Relaxed point defects in LaCuCdP2 (P3m1)

Each is one defect in a periodic cell, named by the atoms that it adds and removes. Nearby atoms may have rearranged, and its site needn't be the most stable one. Unless it was free, the lattice is the bulk crystal's, which may come from another functional.

One Cu vacancy (Cd19Cu18La19P38, charge -1), relaxed in r2SCAN:
94
Lattice="10.395 -3.6009 -7.1404 -2.079 10.8028 -7.1404 12.474 0 7.1404" pbc="T T T"
La 8.318 7.228 -14.137
Cu 10.449 5.954 -12.097
Cd 6.317 8.429 -9.989
Cd 8.324 4.782 -9.907
Cd 12.461 4.783 -9.935
P 8.325 2.384 -8.864
P 12.473 2.383 -8.88
P 6.254 6.008 -8.903
P 10.399 6.035 -8.931
P 14.541 5.993 -8.931
La 10.391 3.639 -7.151
La 6.239 3.598 -7.121
La 14.541 3.593 -7.133
La 4.174 7.194 -7.14
La 8.321 7.212 -7.137
La 12.462 7.208 -7.143
La 16.593 7.174 -7.144
La 8.343 -0.027 -6.992
La 12.433 -0.026 -7
P 8.163 -2.498 -5.365
P 12.618 -2.498 -5.37
P 10.38 1.361 -5.364
P 12.472 4.825 -5.351
P 2.101 8.356 -5.353
P 6.22 1.198 -5.316
P 14.551 1.192 -5.324
P 4.157 4.785 -5.337
P 8.296 4.832 -5.344
P 16.605 4.76 -5.345
P 20.789 4.776 -5.322
P 6.232 8.395 -5.345
P 10.382 8.399 -5.336
P 14.507 8.389 -5.343
Cu 14.603 -1.219 -4.967
Cu 12.475 2.441 -4.959
Cu 16.626 2.378 -4.968
Cu 8.298 2.463 -4.958
Cu 2.092 5.97 -4.951
Cu 6.226 6.005 -4.973
Cu 10.393 6.02 -4.961
Cu 14.545 5.992 -4.952
Cu 4.165 9.597 -4.953
Cu 6.17 -1.231 -4.948
Cu 4.146 2.383 -4.948
Cu 18.672 5.949 -4.943
Cu 8.312 9.587 -4.94
Cd 16.642 -2.379 -2.781
Cd 12.442 -2.348 -2.848
Cd 6.237 1.212 -2.761
Cd 10.404 1.155 -2.839
Cd 14.562 1.21 -2.767
Cd 18.731 1.194 -2.766
Cd 0 4.772 -2.751
Cd 4.155 4.795 -2.771
Cd 8.324 4.799 -2.785
Cd 12.479 4.795 -2.789
Cd 16.65 4.805 -2.786
Cd 6.259 8.408 -2.783
Cd 10.405 8.419 -2.769
Cd 14.559 8.414 -2.783
Cd 2.067 1.212 -2.745
P 6.282 -1.216 -1.782
P 6.244 6.003 -1.751
P 10.405 6.002 -1.752
P 14.562 6 -1.759
P 10.412 -1.19 -1.72
P 14.556 -1.192 -1.749
P 18.725 -1.194 -1.725
P 0.003 2.397 -1.671
P 4.153 2.408 -1.724
P 8.335 2.4 -1.75
P 12.475 2.402 -1.747
P 16.646 2.405 -1.742
P 8.332 9.609 -1.73
P 12.477 9.606 -1.729
La 4.201 -0.029 -0.007
La 8.332 -0.008 0.015
La 12.47 -0.001 0.025
La 16.625 -0.006 0.027
La 6.242 3.595 0.019
La 10.396 3.59 0.021
La 14.554 3.596 0.022
La 8.318 7.198 0.019
La 12.478 7.19 0.02
P 6.267 1.19 1.799
P 10.396 1.189 1.823
P 14.54 1.194 1.826
P 8.313 4.789 1.81
P 12.471 4.786 1.819
Cu 14.533 -1.208 2.195
Cu 8.333 2.386 2.2
Cu 12.472 2.397 2.175
Cu 10.4 5.991 2.18
Cd 10.416 1.212 4.393
